Relaxed structures: F-43m CdS(111)A on P63/mmc Li3P(0001)

4 cells of CdS(111)A on 4 of Li3P(0001), with [1-10] along [11-20]; the film is strained by +1.8% and +1.8% in the plane and −1.9% along its normal. The learned potential PET-MAD placed the film on the substrate, for up to three pairs of terminations. DFT then relaxed up to 6 Å on each side of the interface, with the rest of the substrate held and the rest of the film rigid, and the same atoms of each slab alone.

The interface (28 Cd, 72 Li, 24 P and 28 S atoms), relaxed in r2SCAN+rVV10:
152
Lattice="8.4421 0 0 -4.221 7.3111 0 0 0 57.6" pbc="T T F"
Li 2.112 1.22 6.813
Li 6.333 1.22 6.813
Li 0.001 4.876 6.813
Li 4.223 4.876 6.813
P -0.001 2.437 7.947
P 4.22 2.437 7.947
P -2.111 6.093 7.947
P 2.11 6.093 7.947
Li 0 0 8.06
Li 4.221 0 8.06
Li -2.111 3.655 8.06
Li 2.11 3.655 8.06
Li 2.109 1.218 9.236
Li 6.33 1.218 9.236
Li -0.002 4.874 9.236
Li 4.219 4.874 9.236
Li -0.002 2.437 10.472
Li 4.219 2.437 10.472
Li -2.113 6.093 10.472
Li 2.108 6.093 10.472
Li 0 0 11.71
Li 4.221 0 11.71
P 2.11 1.219 11.71
P 6.332 1.219 11.71
Li -2.111 3.656 11.71
Li 2.111 3.656 11.71
P 0 4.874 11.71
P 4.221 4.874 11.71
Li 0 2.437 12.961
Li 4.221 2.437 12.961
Li -2.111 6.093 12.961
Li 2.111 6.093 12.961
Li 2.11 1.219 14.226
Li 6.332 1.219 14.226
Li 0 4.874 14.226
Li 4.221 4.874 14.226
Li 0 0 15.477
Li 4.221 0 15.477
P 0 2.437 15.477
P 4.221 2.437 15.477
Li -2.111 3.656 15.477
Li 2.111 3.656 15.477
P -2.111 6.093 15.477
P 2.111 6.093 15.477
Li 2.11 1.219 16.728
Li 6.332 1.219 16.728
Li 0 4.874 16.728
Li 4.221 4.874 16.728
Li 0 2.437 17.993
Li 4.221 2.437 17.993
Li -2.111 6.093 17.993
Li 2.111 6.093 17.993
Li 0 0 19.244
Li 4.221 0 19.244
P 2.11 1.219 19.244
P 6.332 1.219 19.244
Li -2.111 3.656 19.244
Li 2.111 3.656 19.244
P 0 4.874 19.244
P 4.221 4.874 19.244
Li 0 2.437 20.495
Li 4.221 2.437 20.495
Li -2.111 6.093 20.495
Li 2.111 6.093 20.495
Li 2.11 1.219 21.76
Li 6.332 1.219 21.76
Li 0 4.874 21.76
Li 4.221 4.874 21.76
Li -0.002 0.003 22.963
P 0.001 2.433 23.027
P 4.223 2.438 22.968
Li -2.108 3.661 23.024
Li 2.105 3.661 23.024
P -2.114 6.096 23.028
P 2.116 6.096 23.027
Li -0.002 7.31 23.023
Li 2.058 1.19 24.201
Li 6.384 1.193 24.197
Li 4.223 4.938 24.2
Li -0.003 4.878 24.271
Li 4.227 2.44 25.401
Li -0.007 2.409 25.686
Li -2.139 6.11 25.693
Li 2.136 6.117 25.682
P 6.286 1.247 26.647
P 2.148 1.248 26.65
Li 2.081 3.675 26.732
P 4.217 4.832 26.65
P 0.001 4.879 26.735
Li -2.079 3.678 26.779
Li -0.001 7.279 26.762
Li 0.003 0.003 27.164
Li 4.209 2.443 27.753
Li 0.028 3.3 28.682
Li -1.323 5.656 28.711
Li 1.403 5.669 28.661
Cd 2.127 1.216 29.186
Cd 6.34 1.231 29.18
Cd 4.246 4.873 29.185
S -2.048 3.683 29.993
S 2.09 3.681 29.986
S 0.02 7.269 29.989
S 0.009 0.004 30.053
Cd -2.087 3.657 32.529
Cd 2.128 3.658 32.519
Cd 0.021 7.309 32.524
Cd 0.018 0.001 32.613
S 0.02 2.446 33.318
S 4.24 2.439 33.305
S -2.086 6.091 33.318
S 2.122 6.09 33.319
Cd 0.024 2.435 35.859
Cd 4.245 2.435 35.859
Cd -2.087 6.09 35.859
Cd 2.135 6.09 35.859
S 2.135 1.216 36.634
S 6.356 1.216 36.634
S 0.024 4.872 36.634
S 4.245 4.872 36.634
Cd 2.134 1.216 39.181
Cd 6.355 1.216 39.181
Cd 0.024 4.872 39.181
Cd 4.245 4.872 39.181
S -2.086 3.653 39.956
S 2.135 3.653 39.956
S -4.197 7.309 39.956
S 0.024 7.309 39.956
Cd -2.087 3.653 42.502
Cd 2.134 3.653 42.502
Cd -4.197 7.309 42.502
Cd 0.024 7.309 42.502
S 0.024 2.435 43.277
S 4.245 2.435 43.277
S -2.086 6.09 43.277
S 2.135 6.09 43.277
Cd 0.024 2.435 45.824
Cd 4.245 2.435 45.824
Cd -2.087 6.09 45.824
Cd 2.135 6.09 45.824
S 6.355 1.222 46.528
S 0.02 4.87 46.528
S 4.249 4.869 46.525
S 2.134 1.216 46.752
Cd 6.349 1.421 49.043
Cd -0.15 4.77 49.041
Cd 4.423 4.768 49.037
Cd 2.131 1.212 49.362
S 2.136 3.757 49.929
S 0.118 7.255 49.938
S 4.145 7.252 49.937
S -2.084 3.654 50.1
Cd 2.131 6.085 50.858

The strained slab of F-43m CdS(111)A alone (28 Cd and 28 S atoms), relaxed in r2SCAN+rVV10:
56
Lattice="8.4421 0 0 -4.221 7.3111 0 0 0 34.56" pbc="T T F"
Cd 2.267 1.304 6.798
Cd 6.222 1.304 6.798
Cd 4.24 4.723 6.8
S 0.023 0.007 6.909
S -1.951 3.744 6.878
S 1.992 3.743 6.878
S 0.023 7.159 6.869
Cd -2.069 3.669 9.41
Cd 2.106 3.668 9.412
Cd 0.02 7.278 9.401
Cd 0.02 -0.001 9.49
S 0.018 2.434 10.235
S 4.24 2.433 10.21
S -2.093 6.093 10.235
S 2.132 6.093 10.235
Cd 0.015 2.429 12.764
Cd 4.236 2.429 12.764
Cd -2.096 6.085 12.764
Cd 2.125 6.085 12.764
S 2.125 1.211 13.539
S 6.346 1.211 13.539
S 0.015 4.866 13.539
S 4.236 4.866 13.539
Cd 2.125 1.211 16.085
Cd 6.346 1.211 16.085
Cd 0.015 4.867 16.085
Cd 4.236 4.867 16.085
S -2.096 3.648 16.86
S 2.125 3.648 16.86
S -4.206 7.303 16.86
S 0.015 7.303 16.86
Cd -2.096 3.648 19.407
Cd 2.125 3.648 19.407
Cd -4.207 7.303 19.407
Cd 0.015 7.303 19.407
S 0.015 2.429 20.182
S 4.236 2.429 20.182
S -2.096 6.085 20.182
S 2.125 6.085 20.182
Cd 0.015 2.429 22.728
Cd 4.236 2.429 22.728
Cd -2.096 6.085 22.728
Cd 2.125 6.085 22.728
S 6.346 1.216 23.433
S 0.01 4.865 23.433
S 4.24 4.864 23.429
S 2.125 1.211 23.656
Cd 6.34 1.415 25.948
Cd -0.16 4.764 25.946
Cd 4.413 4.762 25.942
Cd 2.122 1.207 26.267
S 2.127 3.752 26.834
S 0.108 7.25 26.843
S 4.136 7.246 26.842
S -2.094 3.648 27.005
Cd 2.122 6.08 27.762

The interface (28 Cd, 72 Li, 24 P and 28 S atoms), relaxed in r2SCAN+rVV10:
152
Lattice="8.4421 0 0 -4.221 7.3111 0 0 0 57.6" pbc="T T F"
Li 2.112 1.22 6.886
Li 6.333 1.22 6.886
Li 0.001 4.876 6.886
Li 4.223 4.876 6.886
P -0.001 2.437 8.021
P 4.22 2.437 8.021
P -2.111 6.093 8.021
P 2.11 6.093 8.021
Li 0 0 8.134
Li 4.221 0 8.134
Li -2.111 3.655 8.134
Li 2.11 3.655 8.134
Li 2.109 1.218 9.31
Li 6.33 1.218 9.31
Li -0.002 4.874 9.31
Li 4.219 4.874 9.31
Li -0.002 2.437 10.546
Li 4.219 2.437 10.546
Li -2.113 6.093 10.546
Li 2.108 6.093 10.546
Li 0 0 11.784
Li 4.221 0 11.784
P 2.11 1.219 11.784
P 6.332 1.219 11.784
Li -2.111 3.656 11.784
Li 2.111 3.656 11.784
P 0 4.874 11.784
P 4.221 4.874 11.784
Li 0 2.437 13.035
Li 4.221 2.437 13.035
Li -2.111 6.093 13.035
Li 2.111 6.093 13.035
Li 2.11 1.219 14.3
Li 6.332 1.219 14.3
Li 0 4.874 14.3
Li 4.221 4.874 14.3
Li 0 0 15.551
Li 4.221 0 15.551
P 0 2.437 15.551
P 4.221 2.437 15.551
Li -2.111 3.656 15.551
Li 2.111 3.656 15.551
P -2.111 6.093 15.551
P 2.111 6.093 15.551
Li 2.11 1.219 16.802
Li 6.332 1.219 16.802
Li 0 4.874 16.802
Li 4.221 4.874 16.802
Li 0 2.437 18.066
Li 4.221 2.437 18.066
Li -2.111 6.093 18.066
Li 2.111 6.093 18.066
Li 0 0 19.318
Li 4.221 0 19.318
P 2.11 1.219 19.318
P 6.332 1.219 19.318
Li -2.111 3.656 19.318
Li 2.111 3.656 19.318
P 0 4.874 19.318
P 4.221 4.874 19.318
Li 0 2.437 20.569
Li 4.221 2.437 20.569
Li -2.111 6.093 20.569
Li 2.111 6.093 20.569
Li 2.11 1.219 21.833
Li 6.332 1.219 21.833
Li 0 4.874 21.833
Li 4.221 4.874 21.833
Li 4.206 0.004 23.043
Li -0.011 0.023 23.091
P 4.214 2.432 23.117
Li -2.109 3.655 23.084
Li 2.103 3.664 23.13
P -2.109 6.109 23.112
P 2.09 6.11 23.115
P -0.013 2.447 23.181
Li 4.29 4.922 24.113
Li 6.294 1.207 24.315
Li 2.089 1.215 24.376
Li -0.024 4.871 24.376
Li 4.268 2.382 25.633
Li -2.179 6.063 25.642
Li 2.086 6.167 25.632
Li -0.181 2.35 25.682
P 4.012 4.754 26.371
Li 1.946 3.558 26.532
P 6.359 1.232 27.007
Li 4.277 0.026 27.071
P 2.09 1.193 27.077
Li 6.213 3.741 27.133
P -0.029 4.861 27.072
Li 4.238 7.164 27.131
Li 0.012 2.435 28.176
Li 4.005 2.712 28.315
Li 2.244 5.773 28.312
S 4.617 5.1 28.418
Li -1.841 6.243 28.353
Cd 6.198 1.147 29.681
Cd 2.038 1.207 29.882
Cd -0.039 4.801 29.873
S 4.164 2.306 30.723
S -0.116 2.359 30.651
S 1.965 6.114 30.71
S -2.001 6.146 30.807
Cd 4.2 4.866 31.324
Cd 4.228 2.391 33.347
Cd 2.105 6.071 33.338
Cd 0.007 2.406 33.359
Cd -2.086 6.073 33.398
S 2.12 3.626 34.11
S 6.341 3.626 34.11
S 0.01 7.281 34.11
S 4.231 7.281 34.11
Cd 2.12 3.626 36.657
Cd 6.341 3.626 36.657
Cd 0.01 7.281 36.657
Cd 4.231 7.281 36.657
S 2.12 1.189 37.431
S 6.341 1.189 37.431
S 0.01 4.844 37.431
S 4.231 4.844 37.431
Cd 2.12 1.189 39.978
Cd 6.341 1.189 39.978
Cd 0.01 4.844 39.978
Cd 4.231 4.844 39.978
S 0.01 2.407 40.753
S 4.231 2.407 40.753
S -2.101 6.063 40.753
S 2.12 6.063 40.753
Cd 0.01 2.407 43.299
Cd 4.231 2.407 43.299
Cd -2.101 6.063 43.299
Cd 2.12 6.063 43.299
S 2.12 3.626 44.074
S 6.341 3.626 44.074
S 0.01 7.281 44.074
S 4.231 7.281 44.074
Cd 2.117 3.606 46.627
Cd 6.337 3.625 46.598
Cd -4.198 7.289 46.626
Cd -0.009 7.287 46.627
S 2.118 1.187 47.36
S 6.339 1.175 47.395
S 0.016 4.847 47.397
S 4.217 4.85 47.398
Cd 2.118 1.189 49.934
Cd 6.342 1.67 49.886
Cd -0.411 4.603 49.892
Cd 4.642 4.602 49.891
S 0.052 2.381 50.83
S 4.188 2.379 50.828
S -2.106 6.113 50.826

The strained slab of F-43m CdS(111)A alone (28 Cd and 28 S atoms), relaxed in r2SCAN+rVV10:
56
Lattice="8.4421 0 0 -4.221 7.3111 0 0 0 35.84" pbc="T T F"
S 6.3 3.641 6.67
Cd 6.3 1.469 8.122
Cd -0.261 4.727 8.122
Cd 4.421 4.727 8.122
S 2.082 6.075 8.671
Cd 2.077 1.207 9.076
S -0.016 2.413 9.245
S 4.173 2.41 9.24
S -2.14 6.101 9.238
Cd 2.07 6.077 11.337
Cd -0.042 2.422 11.761
Cd 4.185 2.422 11.758
Cd -2.15 6.072 11.756
S 2.073 3.638 12.431
S 6.294 3.638 12.431
S -0.038 7.293 12.431
S 4.183 7.293 12.431
Cd 2.073 3.638 14.978
Cd 6.294 3.638 14.978
Cd -0.038 7.293 14.978
Cd 4.183 7.293 14.978
S 2.073 1.201 15.752
S 6.294 1.201 15.752
S -0.038 4.856 15.752
S 4.183 4.856 15.752
Cd 2.072 1.201 18.299
Cd 6.294 1.201 18.299
Cd -0.038 4.856 18.299
Cd 4.183 4.856 18.299
S -0.038 2.419 19.074
S 4.183 2.419 19.074
S -2.148 6.075 19.074
S 2.073 6.075 19.074
Cd -0.038 2.419 21.62
Cd 4.183 2.419 21.62
Cd -2.148 6.075 21.62
Cd 2.072 6.075 21.62
S 2.073 3.638 22.395
S 6.294 3.638 22.395
S -0.038 7.293 22.395
S 4.183 7.293 22.395
Cd 2.069 3.618 24.948
Cd 6.29 3.637 24.919
Cd -0.057 7.299 24.948
Cd 4.196 7.301 24.947
S 2.071 1.199 25.681
S 6.291 1.187 25.716
S -0.031 4.859 25.718
S 4.169 4.862 25.72
Cd 6.294 1.682 28.208
Cd -0.458 4.615 28.213
Cd 4.595 4.614 28.212
Cd 2.071 1.201 28.255
S 4.14 2.391 29.149
S -2.154 6.125 29.148
S 0.005 2.393 29.152
